Relaxed structures from a DFT study of Hf on Al's site next to O on N's site in AlN (P63mc)

They can include metastable forms and reference structures, such as a clean host or a free molecule. Learned potentials proposed many of the starting structures, and made any amorphous part.

A periodic cell (Al149HfN149O, charge +1, net moment 1 μB), relaxed in DD-r2SCAN (23.6% exact exchange):
300
Lattice="15.468 0 0 -7.734 13.3956 0 0 0 14.8518" pbc="T T T"
Al 9.28 1.783 -0.001
Al -4.64 9.826 -0.001
Al 1.545 9.827 0.01
Al 7.739 9.835 0.003
Al -3.094 12.499 -0.001
Al 0 12.498 0
O 2.802 7.148 1.689
N 6.344 7.205 1.836
N -0.002 1.783 1.888
N 3.08 1.758 1.888
N 6.194 1.763 1.889
N 9.278 1.784 1.891
N 12.371 1.786 1.889
N 4.615 4.359 1.863
N -1.551 4.464 1.887
N 1.542 4.459 1.877
N 7.73 4.464 1.894
N 10.825 4.465 1.891
N -3.098 7.148 1.886
N -0.048 7.149 1.874
N 9.317 7.149 1.887
N -4.637 9.826 1.89
N -1.541 9.823 1.889
N 1.58 9.794 1.905
N 7.739 9.839 1.895
N 4.648 9.869 1.857
N -6.187 12.499 1.888
N -3.092 12.496 1.89
N 0.007 12.487 1.891
N 3.089 12.508 1.89
N 6.191 12.512 1.889
Hf 4.64 6.378 2.436
Al 1.537 0.878 2.476
Al 4.639 0.881 2.474
Al 7.742 0.877 2.476
Al 10.825 0.895 2.475
Al 13.918 0.897 2.474
Al 3.068 3.522 2.478
Al 6.199 3.532 2.477
Al -0.016 3.558 2.471
Al 9.284 3.564 2.476
Al 12.37 3.568 2.473
Al -1.577 6.248 2.474
Al 1.411 6.21 2.457
Al 7.816 6.242 2.484
Al 10.843 6.249 2.478
Al -3.092 8.933 2.473
Al 0.002 8.935 2.476
Al 3.158 8.936 2.519
Al 9.285 8.937 2.475
Al 6.182 8.981 2.49
Al -4.64 11.609 2.475
Al -1.545 11.607 2.475
Al 1.555 11.598 2.478
Al 4.64 11.638 2.472
Al 7.736 11.619 2.477
N 1.577 6.266 4.325
N 1.545 0.893 4.366
N 4.64 0.893 4.366
N 7.736 0.891 4.366
N 10.828 0.894 4.366
N 13.922 0.898 4.365
N 0.007 3.58 4.361
N 3.096 3.57 4.367
N 6.191 3.566 4.367
N 9.281 3.573 4.367
N 12.376 3.573 4.364
N -1.538 6.252 4.364
N 7.743 6.253 4.37
N 10.835 6.25 4.368
N -3.092 8.93 4.364
N 0 8.931 4.366
N 6.191 8.936 4.382
N 9.282 8.931 4.368
N 3.079 8.95 4.405
N -4.641 11.61 4.366
N -1.546 11.609 4.366
N 1.546 11.613 4.368
N 4.642 11.611 4.365
N 7.734 11.614 4.368
N 4.67 6.236 4.463
Al -1.547 4.465 4.949
Al 0.001 1.788 4.951
Al 3.092 1.776 4.956
Al 6.191 1.775 4.955
Al 9.282 1.785 4.952
Al 12.374 1.787 4.95
Al 4.649 4.422 4.992
Al 1.554 4.466 4.951
Al 7.738 4.461 4.959
Al 10.83 4.464 4.952
Al -3.089 7.147 4.953
Al 9.296 7.148 4.96
Al 0.003 7.152 4.951
Al 3.094 7.174 4.994
Al 6.232 7.167 5.007
Al -4.637 9.825 4.95
Al -1.55 9.825 4.951
Al 1.532 9.839 4.968
Al 4.644 9.835 4.973
Al 7.744 9.834 4.959
Al -6.186 12.503 4.953
Al -3.094 12.5 4.951
Al -0.001 12.503 4.952
Al 3.093 12.505 4.953
Al 6.189 12.508 4.952
N 0.001 1.789 6.839
N 3.093 1.787 6.844
N 6.188 1.786 6.845
N 9.28 1.786 6.842
N 12.374 1.787 6.84
N -1.546 4.466 6.837
N 1.551 4.473 6.84
N 7.732 4.467 6.849
N 10.828 4.465 6.841
N -3.09 7.145 6.841
N 0.009 7.142 6.838
N 9.283 7.144 6.847
N -4.639 9.824 6.84
N -1.547 9.823 6.84
N 7.736 9.825 6.848
N -6.186 12.504 6.842
N -3.093 12.503 6.841
N -0.001 12.503 6.842
N 3.093 12.503 6.842
N 6.187 12.505 6.842
N 4.642 4.457 6.867
N 3.093 7.146 6.865
N 6.197 7.149 6.876
N 1.543 9.827 6.856
N 4.642 9.825 6.859
Al 1.545 0.892 7.426
Al 4.641 0.891 7.428
Al 7.735 0.892 7.428
Al 10.828 0.895 7.426
Al 13.921 0.896 7.424
Al -0.001 3.573 7.422
Al 3.091 3.568 7.439
Al 6.193 3.566 7.443
Al 9.283 3.57 7.428
Al 12.374 3.572 7.424
Al 4.645 6.249 7.443
Al 7.745 6.249 7.447
Al -1.546 6.25 7.422
Al 1.546 6.252 7.446
Al 10.832 6.25 7.427
Al -3.094 8.932 7.426
Al -0.004 8.932 7.429
Al 3.091 8.939 7.443
Al 6.193 8.94 7.448
Al 9.285 8.933 7.43
Al -4.64 11.61 7.426
Al -1.547 11.61 7.426
Al 1.545 11.615 7.431
Al 4.641 11.617 7.431
Al 7.735 11.614 7.427
N 1.546 0.893 9.315
N 4.64 0.892 9.318
N 7.733 0.893 9.318
N 10.826 0.894 9.315
N 13.92 0.895 9.313
N -0.002 3.572 9.311
N 3.093 3.572 9.327
N 6.186 3.572 9.331
N 9.28 3.571 9.317
N 12.373 3.572 9.314
N -1.548 6.25 9.311
N 1.546 6.252 9.334
N 4.639 6.251 9.336
N 7.735 6.251 9.334
N 10.828 6.25 9.316
N -3.094 8.931 9.316
N -0.004 8.93 9.316
N 3.092 8.929 9.334
N 6.188 8.931 9.335
N 9.282 8.931 9.318
N -4.641 11.61 9.316
N -1.547 11.61 9.317
N 1.545 11.612 9.319
N 4.639 11.613 9.319
N 7.734 11.611 9.316
Al -0.002 1.784 9.897
Al 3.093 1.78 9.901
Al 6.187 1.781 9.905
Al 9.28 1.785 9.901
Al 12.373 1.786 9.898
Al -1.55 4.464 9.895
Al 1.541 4.457 9.899
Al 4.64 4.464 9.913
Al 7.738 4.461 9.906
Al 10.827 4.464 9.899
Al -3.095 7.145 9.897
Al -0.01 7.148 9.898
Al 3.094 7.144 9.916
Al 6.188 7.144 9.914
Al 9.286 7.147 9.902
Al -4.639 9.825 9.902
Al -1.55 9.825 9.901
Al 1.54 9.828 9.899
Al 4.641 9.831 9.902
Al 7.74 9.828 9.902
Al -6.187 12.503 9.9
Al -3.094 12.501 9.901
Al -0.002 12.503 9.902
Al 3.091 12.506 9.901
Al 6.188 12.506 9.899
N -0.003 1.783 11.787
N 3.092 1.781 11.79
N 6.185 1.783 11.795
N 9.278 1.785 11.792
N 12.372 1.785 11.789
N -1.552 4.463 11.786
N 1.538 4.453 11.784
N 4.638 4.469 11.816
N 7.735 4.461 11.794
N 10.825 4.464 11.79
N -3.098 7.146 11.787
N -0.015 7.148 11.785
N 3.09 7.14 11.828
N 6.183 7.142 11.818
N 9.283 7.148 11.791
N -4.641 9.824 11.792
N -1.549 9.824 11.792
N 1.54 9.826 11.789
N 4.639 9.83 11.791
N 7.738 9.827 11.79
N -6.187 12.502 11.79
N -3.095 12.501 11.792
N -0.002 12.502 11.793
N 3.089 12.504 11.791
N 6.188 12.504 11.788
Al 1.515 6.236 12.341
Al 1.543 0.889 12.372
Al 4.639 0.889 12.376
Al 7.734 0.89 12.376
Al 10.825 0.894 12.374
Al 13.918 0.893 12.372
Al -0.012 3.564 12.369
Al 3.083 3.561 12.366
Al 6.193 3.564 12.374
Al 9.283 3.568 12.376
Al 12.37 3.57 12.372
Al -1.56 6.248 12.367
Al 4.643 6.248 12.392
Al 7.748 6.245 12.364
Al 10.828 6.25 12.371
Al -3.096 8.931 12.374
Al -0.005 8.934 12.373
Al 6.191 8.946 12.363
Al 9.282 8.933 12.376
Al 3.089 8.951 12.356
Al -4.641 11.61 12.375
Al -1.549 11.61 12.376
Al 1.543 11.612 12.377
Al 4.639 11.621 12.368
Al 7.734 11.613 12.374
N 1.498 6.228 14.228
N 1.54 0.89 14.263
N 4.638 0.892 14.268
N 7.735 0.888 14.267
N 10.824 0.893 14.265
N 13.916 0.893 14.263
N -0.014 3.563 14.262
N 3.077 3.562 14.255
N 6.19 3.567 14.265
N 9.279 3.569 14.269
N 12.368 3.569 14.264
N -1.564 6.245 14.257
N 7.751 6.243 14.252
N 10.828 6.248 14.261
N -3.094 8.93 14.266
N 0.002 8.93 14.268
N 3.091 8.941 14.253
N 6.19 8.949 14.251
N 9.279 8.932 14.269
N -4.642 11.61 14.266
N -1.547 11.609 14.267
N 1.547 11.605 14.271
N 4.638 11.622 14.255
N 7.732 11.614 14.265
N 4.626 6.263 14.357
Al 3.012 7.155 14.688
Al -0.007 1.778 14.846
Al 3.086 1.771 14.848
Al 6.189 1.774 14.85
Al 12.37 1.784 14.848
Al 1.528 4.447 14.828
Al 4.631 4.416 14.83
Al -1.558 4.461 14.844
Al 7.737 4.46 14.848
Al 10.826 4.463 14.849
Al -3.102 7.145 14.846
Al -0.035 7.145 14.83
Al 9.295 7.146 14.847
Al 6.241 7.174 14.791
Al 4.643 9.844 14.829
Al -6.188 12.501 14.849
Al 3.091 12.507 14.849
Al 6.186 12.507 14.848
Al -1.55 9.825 14.85

A periodic cell (Al149HfN149O), relaxed in DD-r2SCAN (23.6% exact exchange):
300
Lattice="15.468 0 0 -7.734 13.3956 0 0 0 14.8518" pbc="T T T"
Al 12.378 1.784 0.002
Al -1.537 4.467 0.002
Al 1.567 4.491 0.005
Al -1.539 9.819 0.002
Al 4.627 9.792 0.005
Al 3.097 12.492 0.002
N 4.631 4.326 1.808
N 6.302 7.221 1.808
N 0.001 1.786 1.891
N 3.08 1.762 1.883
N 6.194 1.763 1.883
N 9.28 1.785 1.889
N 12.374 1.786 1.893
N -1.546 4.468 1.898
N 1.554 4.493 1.918
N 7.73 4.467 1.875
N 10.828 4.466 1.889
N -3.096 7.149 1.888
N -0.016 7.147 1.898
N 9.304 7.149 1.883
N -4.637 9.827 1.889
N -1.546 9.823 1.897
N 1.536 9.835 1.898
N 4.62 9.803 1.918
N 7.747 9.847 1.883
N -6.186 12.502 1.889
N -3.095 12.498 1.889
N -0.005 12.502 1.888
N 3.092 12.5 1.898
N 6.187 12.501 1.891
Hf 4.546 6.305 2.217
Al 1.538 0.882 2.478
Al 4.639 0.885 2.469
Al 7.737 0.886 2.475
Al 10.827 0.894 2.478
Al 13.919 0.894 2.476
Al 3.066 3.524 2.482
Al 6.205 3.538 2.466
Al -0.008 3.565 2.487
Al 9.282 3.571 2.468
Al 12.373 3.571 2.478
Al -1.569 6.254 2.483
Al 7.773 6.252 2.466
Al 10.835 6.252 2.475
Al -3.095 8.932 2.476
Al -0.005 8.933 2.494
Al 9.287 8.935 2.469
Al 6.214 8.978 2.482
Al -4.641 11.61 2.475
Al -1.55 11.609 2.476
Al 1.533 11.626 2.483
Al 4.642 11.62 2.487
Al 7.739 11.622 2.478
Al 1.409 6.228 2.631
Al 3.044 9.061 2.631
O 2.806 7.31 2.838
N 1.541 0.891 4.369
N 4.635 0.894 4.361
N 7.725 0.905 4.365
N 10.822 0.9 4.368
N 13.915 0.896 4.366
N -0.021 3.551 4.374
N 3.079 3.569 4.368
N 6.173 3.576 4.352
N 9.27 3.578 4.359
N 12.365 3.573 4.368
N -1.584 6.253 4.373
N 4.623 6.261 4.391
N 7.723 6.261 4.352
N 10.813 6.253 4.365
N -3.101 8.933 4.368
N -0.004 8.932 4.388
N 6.182 8.944 4.368
N 9.277 8.934 4.361
N -4.644 11.611 4.366
N -1.553 11.614 4.368
N 1.526 11.64 4.373
N 4.648 11.638 4.374
N 7.733 11.615 4.369
N 1.41 6.181 4.508
N 3.086 9.083 4.508
Al 3.018 7.188 4.837
Al 6.178 1.792 4.948
Al 9.274 1.792 4.949
Al 7.722 4.472 4.94
Al 10.819 4.467 4.949
Al 9.27 7.149 4.948
Al -0.01 1.776 4.958
Al 3.09 1.781 4.954
Al 12.369 1.789 4.953
Al 1.515 4.424 5.006
Al -1.558 4.466 4.957
Al 4.626 4.478 4.953
Al -3.117 7.148 4.958
Al -0.064 7.149 5.015
Al 6.169 7.15 4.953
Al -4.645 9.827 4.951
Al -1.558 9.829 4.958
Al 7.736 9.829 4.954
Al 1.511 9.876 5.015
Al 4.659 9.871 5.006
Al -6.188 12.503 4.955
Al -3.099 12.504 4.951
Al -0.015 12.521 4.958
Al 3.087 12.511 4.957
Al 6.19 12.516 4.958
N -0.007 1.782 6.848
N 3.09 1.781 6.842
N 6.181 1.79 6.837
N 9.276 1.79 6.839
N 12.371 1.788 6.845
N -1.554 4.466 6.848
N 4.631 4.463 6.841
N 7.728 4.468 6.83
N 10.822 4.467 6.839
N -3.108 7.147 6.847
N 9.274 7.147 6.837
N 3.069 7.158 6.805
N 6.184 7.153 6.841
N -4.645 9.826 6.841
N -1.561 9.831 6.848
N 7.736 9.829 6.842
N -6.189 12.503 6.844
N -3.099 12.505 6.841
N -0.01 12.513 6.847
N 3.089 12.508 6.848
N 6.187 12.51 6.848
N 1.537 4.441 6.881
N -0.037 7.159 6.888
N 1.515 9.847 6.888
N 4.657 9.843 6.881
Al 1.542 0.893 7.43
Al 4.637 0.893 7.424
Al 7.728 0.9 7.426
Al 10.823 0.898 7.429
Al 13.917 0.895 7.435
Al -0.014 3.565 7.443
Al 3.091 3.564 7.434
Al 6.181 3.577 7.418
Al 9.275 3.575 7.42
Al 12.368 3.573 7.429
Al -1.568 6.249 7.447
Al 1.539 6.257 7.4
Al 4.613 6.266 7.388
Al 7.727 6.254 7.418
Al 10.818 6.252 7.426
Al -3.101 8.933 7.431
Al 3.084 8.934 7.4
Al 6.192 8.936 7.434
Al 9.279 8.933 7.424
Al -4.643 11.611 7.427
Al -1.553 11.615 7.431
Al 1.538 11.628 7.447
Al 4.639 11.625 7.443
Al 7.731 11.614 7.43
Al -0.021 8.942 7.454
N 1.543 0.892 9.319
N 4.64 0.89 9.313
N 7.735 0.893 9.316
N 10.827 0.895 9.32
N 13.919 0.894 9.325
N -0.011 3.567 9.327
N 3.093 3.563 9.317
N 6.192 3.568 9.306
N 9.283 3.571 9.31
N 12.372 3.571 9.32
N -1.557 6.246 9.331
N 7.739 6.249 9.306
N 1.543 6.252 9.305
N 4.64 6.251 9.295
N 10.827 6.25 9.316
N -3.096 8.931 9.322
N -0.01 8.936 9.334
N 3.091 8.933 9.305
N 6.194 8.935 9.317
N 9.283 8.932 9.313
N -4.641 11.61 9.318
N -1.549 11.611 9.322
N 1.546 11.62 9.331
N 4.639 11.621 9.327
N 7.733 11.613 9.319
Al -0.002 1.785 9.91
Al 3.093 1.78 9.898
Al 6.187 1.782 9.893
Al 9.281 1.786 9.9
Al 12.373 1.787 9.907
Al -1.551 4.462 9.912
Al 1.543 4.465 9.883
Al 4.641 4.461 9.874
Al 7.737 4.463 9.887
Al 10.827 4.465 9.9
Al -3.096 7.145 9.907
Al -0.002 7.144 9.893
Al 3.093 7.145 9.877
Al 6.191 7.146 9.874
Al 9.284 7.146 9.893
Al -4.64 9.824 9.903
Al -1.551 9.826 9.912
Al 1.546 9.825 9.893
Al 4.638 9.826 9.883
Al 7.739 9.827 9.898
Al -6.188 12.502 9.902
Al -3.094 12.502 9.903
Al -0.002 12.504 9.907
Al 3.093 12.507 9.912
Al 6.186 12.504 9.91
N 0.001 1.786 11.8
N 3.094 1.774 11.786
N 6.193 1.772 11.781
N 9.285 1.782 11.791
N 12.376 1.785 11.798
N 4.647 4.44 11.762
N -1.544 4.463 11.802
N 1.547 4.461 11.772
N 7.744 4.459 11.775
N 10.833 4.463 11.791
N -3.088 7.145 11.797
N 0.002 7.145 11.782
N 3.112 7.134 11.774
N 9.296 7.146 11.781
N 6.212 7.15 11.762
N -4.636 9.823 11.793
N -1.546 9.823 11.8
N 1.547 9.821 11.782
N 4.644 9.825 11.772
N 7.745 9.828 11.786
N -6.185 12.501 11.791
N -3.092 12.498 11.793
N 0.002 12.497 11.797
N 3.097 12.5 11.802
N 6.188 12.502 11.8
Al 3.087 3.563 12.345
Al 6.202 3.557 12.347
Al 1.551 6.248 12.348
Al 4.675 6.231 12.311
Al 7.754 6.246 12.347
Al 3.098 8.928 12.348
Al 6.191 8.94 12.345
Al 1.547 0.889 12.375
Al 4.643 0.888 12.371
Al 7.74 0.885 12.373
Al 10.831 0.889 12.381
Al 13.922 0.892 12.382
Al 0.008 3.575 12.382
Al 9.289 3.567 12.371
Al 12.379 3.571 12.381
Al 10.837 6.25 12.373
Al -1.538 6.252 12.378
Al -3.09 8.93 12.38
Al 0.005 8.927 12.373
Al 9.286 8.93 12.371
Al -4.639 11.608 12.376
Al -1.545 11.606 12.38
Al 1.55 11.601 12.378
Al 4.642 11.601 12.382
Al 7.737 11.611 12.375
N 6.22 3.536 14.235
N 3.083 3.556 14.237
N 4.758 6.183 14.179
N 7.781 6.241 14.235
N 1.553 6.252 14.227
N 3.096 8.924 14.227
N 6.196 8.948 14.237
N 1.545 0.887 14.264
N 4.643 0.887 14.264
N 7.746 0.879 14.263
N 10.834 0.886 14.272
N 13.924 0.891 14.273
N 0.016 3.579 14.28
N 9.294 3.564 14.263
N 12.384 3.57 14.272
N 10.846 6.248 14.263
N -1.534 6.252 14.271
N -3.089 8.93 14.27
N 0.006 8.926 14.271
N 9.286 8.93 14.264
N -4.639 11.608 14.267
N -1.545 11.605 14.27
N 1.552 11.597 14.271
N 4.642 11.592 14.28
N 7.738 11.613 14.264
Al 0.005 1.788 14.85
Al 3.09 1.776 14.841
Al 6.2 1.764 14.843
Al 9.286 1.779 14.849
Al 4.658 4.4 14.753
Al 7.746 4.458 14.829
Al 10.836 4.463 14.849
Al -3.081 7.144 14.849
Al 0.023 7.14 14.848
Al 3.175 7.097 14.763
Al 9.306 7.144 14.843
Al 6.252 7.161 14.753
Al -4.635 9.824 14.85
Al 1.562 9.805 14.848
Al 7.741 9.831 14.841
Al -6.186 12.501 14.85
Al -3.092 12.497 14.85
Al 0.006 12.491 14.849
Al 6.187 12.497 14.85

A periodic cell (Al149HfN149O, charge -1, net moment 1 μB), relaxed in DD-r2SCAN (23.6% exact exchange):
300
Lattice="15.468 0 0 -7.734 13.3956 0 0 0 14.8518" pbc="T T T"
Al 6.18 1.793 0
Al 9.276 1.784 0.003
Al 12.37 1.781 -0.001
Al 4.603 4.515 0.02
Al 7.719 4.467 0.002
Al 10.82 4.464 -0.001
Al -4.645 9.823 0
Al 1.571 9.767 0.02
Al 7.725 9.819 0.001
Al -6.19 12.5 0
Al -3.095 12.502 0.001
Al 0.002 12.493 0
Al 3.087 12.489 0.002
N 1.535 4.293 1.823
N -0.155 7.221 1.823
N -0.017 1.755 1.887
N 3.105 1.752 1.886
N 6.188 1.777 1.892
N 9.279 1.786 1.895
N 12.371 1.783 1.891
N -1.553 4.462 1.881
N 4.653 4.452 1.928
N 7.734 4.463 1.899
N 10.823 4.464 1.891
N -3.129 7.146 1.887
N 6.192 7.139 1.889
N 9.275 7.146 1.889
N -4.65 9.825 1.891
N 1.541 9.841 1.928
N 4.638 9.831 1.889
N 7.724 9.818 1.896
N -1.571 9.851 1.886
N -6.192 12.494 1.891
N -3.099 12.5 1.891
N -0.008 12.509 1.892
N 3.092 12.504 1.899
N 6.185 12.497 1.889
Hf 1.709 6.345 2.157
Al 1.543 0.885 2.469
Al 4.646 0.881 2.479
Al 7.734 0.893 2.477
Al 10.826 0.894 2.479
Al 13.913 0.882 2.476
Al -0.02 3.538 2.473
Al 3.106 3.526 2.476
Al 6.199 3.553 2.492
Al 9.281 3.571 2.479
Al 12.371 3.571 2.471
Al -1.587 6.251 2.473
Al 7.742 6.251 2.48
Al 10.814 6.25 2.476
Al -3.103 8.932 2.469
Al 6.175 8.924 2.487
Al 9.274 8.929 2.475
Al -0.034 8.965 2.476
Al -4.644 11.608 2.475
Al -1.554 11.621 2.479
Al 1.536 11.63 2.492
Al 4.644 11.618 2.48
Al 7.729 11.605 2.475
Al 4.738 6.213 2.587
Al 3.109 9.035 2.587
O 3.386 7.314 2.915
N 1.547 0.89 4.363
N 4.643 0.887 4.372
N 7.737 0.895 4.369
N 10.83 0.901 4.37
N 13.925 0.901 4.367
N 6.213 3.54 4.38
N 0.002 3.569 4.362
N 3.104 3.56 4.369
N 9.289 3.571 4.37
N 12.378 3.575 4.363
N -1.549 6.255 4.362
N 1.551 6.254 4.397
N 7.769 6.25 4.371
N 10.836 6.251 4.367
N -3.097 8.933 4.363
N -0.005 8.946 4.369
N 6.184 8.929 4.382
N 9.282 8.931 4.367
N -4.641 11.609 4.367
N -1.551 11.616 4.372
N 1.532 11.648 4.38
N 4.657 11.641 4.371
N 7.735 11.611 4.367
N 4.78 6.163 4.497
N 3.087 9.096 4.497
Al 3.158 7.182 4.822
Al 0.005 1.791 4.949
Al -1.539 4.47 4.943
Al 1.556 4.483 4.937
Al -3.088 7.147 4.949
Al 0.02 7.144 4.937
Al -4.641 9.825 4.95
Al -6.187 12.502 4.95
Al 3.093 1.78 4.952
Al 6.195 1.772 4.961
Al 9.283 1.788 4.954
Al 12.378 1.791 4.95
Al 4.669 4.418 4.995
Al 7.741 4.464 4.956
Al 10.833 4.466 4.95
Al 6.239 7.139 5
Al 9.298 7.146 4.956
Al -1.552 9.827 4.952
Al 7.736 9.825 4.953
Al 1.52 9.872 4.995
Al 4.661 9.871 5
Al -3.097 12.501 4.956
Al -0.009 12.517 4.961
Al 3.096 12.51 4.956
Al 6.197 12.518 4.956
N 0.003 1.786 6.84
N 3.094 1.777 6.842
N 9.282 1.787 6.847
N 12.376 1.789 6.842
N -1.545 4.467 6.835
N 1.553 4.458 6.836
N 7.74 4.465 6.848
N 10.831 4.466 6.842
N -3.092 7.147 6.84
N 9.292 7.147 6.847
N -0.004 7.154 6.836
N 3.117 7.158 6.798
N -4.64 9.826 6.841
N -1.555 9.83 6.842
N 7.745 9.83 6.843
N -6.185 12.503 6.841
N -3.095 12.502 6.846
N 3.096 12.509 6.848
N 6.195 12.512 6.847
N 6.191 1.778 6.851
N 4.648 4.436 6.877
N 6.222 7.158 6.879
N 1.524 9.845 6.877
N 4.669 9.848 6.879
N -0.005 12.51 6.851
Al 1.547 0.892 7.424
Al 4.642 0.892 7.43
Al 7.736 0.894 7.438
Al 10.83 0.897 7.43
Al 13.925 0.9 7.427
Al 0.006 3.577 7.415
Al 3.091 3.564 7.427
Al 6.198 3.564 7.439
Al 9.285 3.573 7.43
Al 12.378 3.575 7.423
Al 7.751 6.248 7.441
Al -1.54 6.255 7.415
Al 1.569 6.265 7.371
Al 4.645 6.254 7.387
Al 10.835 6.252 7.427
Al -3.095 8.932 7.424
Al -0.009 8.933 7.427
Al 3.098 8.933 7.387
Al 6.203 8.94 7.442
Al 9.285 8.932 7.429
Al -4.641 11.61 7.428
Al -1.548 11.612 7.43
Al 1.544 11.623 7.439
Al 4.646 11.626 7.441
Al 7.737 11.613 7.429
N 1.546 0.89 9.314
N 4.642 0.892 9.32
N 7.735 0.894 9.328
N 10.827 0.896 9.321
N 13.92 0.895 9.317
N -0.004 3.569 9.305
N 3.091 3.563 9.312
N 6.198 3.566 9.323
N 9.283 3.571 9.321
N 12.372 3.571 9.314
N -1.552 6.25 9.305
N 7.745 6.245 9.325
N 1.546 6.251 9.281
N 4.644 6.251 9.294
N 10.828 6.25 9.317
N -3.097 8.932 9.314
N -0.009 8.934 9.312
N 3.095 8.934 9.294
N 6.198 8.937 9.322
N 9.282 8.931 9.32
N -4.641 11.609 9.318
N -1.547 11.612 9.32
N 1.547 11.622 9.323
N 4.64 11.623 9.325
N 7.735 11.611 9.32
Al 0 1.786 9.895
Al 3.092 1.783 9.899
Al 6.188 1.787 9.911
Al 9.281 1.787 9.909
Al 12.374 1.787 9.903
Al -1.548 4.465 9.889
Al 1.546 4.467 9.875
Al 4.642 4.466 9.876
Al 7.736 4.463 9.911
Al 10.828 4.465 9.903
Al -3.094 7.145 9.895
Al 0.001 7.144 9.875
Al 3.092 7.144 9.867
Al 6.189 7.145 9.882
Al 9.283 7.144 9.906
Al -4.641 9.824 9.904
Al -1.55 9.824 9.899
Al 1.548 9.825 9.876
Al 4.641 9.825 9.882
Al 7.737 9.825 9.908
Al -6.188 12.503 9.904
Al -3.094 12.503 9.903
Al 0 12.503 9.911
Al 3.092 12.506 9.911
Al 6.188 12.505 9.906
N -0.004 1.777 11.783
N 3.092 1.777 11.785
N 6.186 1.787 11.801
N 9.279 1.786 11.799
N 12.37 1.783 11.793
N 1.542 4.45 11.762
N -1.554 4.461 11.777
N 4.64 4.461 11.761
N 7.73 4.464 11.8
N 10.823 4.464 11.793
N -3.104 7.146 11.783
N -0.016 7.149 11.762
N 3.078 7.136 11.758
N 6.192 7.15 11.766
N 9.278 7.145 11.795
N -4.643 9.824 11.793
N -1.556 9.827 11.785
N 1.543 9.826 11.761
N 4.647 9.826 11.766
N 7.736 9.825 11.795
N -6.189 12.501 11.793
N -3.096 12.502 11.792
N 0 12.501 11.801
N 3.09 12.501 11.8
N 6.186 12.5 11.795
Al 1.523 6.238 12.341
Al 4.639 6.252 12.335
Al 3.093 8.929 12.335
Al 1.544 0.892 12.374
Al 4.639 0.892 12.377
Al 7.732 0.892 12.384
Al 10.824 0.889 12.383
Al 13.918 0.89 12.376
Al -0.007 3.566 12.358
Al 3.1 3.57 12.35
Al 6.174 3.58 12.387
Al 9.275 3.572 12.383
Al 12.371 3.57 12.375
Al -1.556 6.249 12.358
Al 7.725 6.254 12.376
Al 10.823 6.251 12.376
Al -3.096 8.929 12.374
Al 0.001 8.937 12.35
Al 6.182 8.928 12.366
Al 9.278 8.93 12.38
Al -4.642 11.609 12.378
Al -1.549 11.609 12.377
Al 1.546 11.595 12.387
Al 4.637 11.601 12.375
Al 7.732 11.608 12.38
N -0.023 3.544 14.24
N 3.109 3.554 14.235
N -1.583 6.246 14.24
N 1.442 6.191 14.207
N 4.66 6.257 14.193
N 3.108 8.945 14.193
N -0.008 8.954 14.235
N 1.544 0.889 14.266
N 4.641 0.887 14.265
N 7.73 0.891 14.273
N 10.821 0.886 14.273
N 13.912 0.883 14.264
N 6.166 3.582 14.281
N 9.271 3.571 14.273
N 12.365 3.567 14.265
N 10.814 6.249 14.264
N 7.728 6.253 14.267
N -3.099 8.931 14.266
N 6.187 8.931 14.262
N 9.277 8.931 14.27
N -4.643 11.609 14.268
N -1.552 11.614 14.265
N 1.545 11.587 14.281
N 4.639 11.605 14.267
N 7.732 11.607 14.27
Al -0.01 1.775 14.849
Al 3.097 1.782 14.845
Al 1.551 4.414 14.794
Al -1.548 4.465 14.836
Al -3.109 7.142 14.849
Al 3.046 7.117 14.819
Al 6.165 7.14 14.838
Al 9.271 7.143 14.85
Al -0.043 7.175 14.794
Al -1.55 9.829 14.845
Al 4.625 9.807 14.838
Al 6.181 12.495 14.85
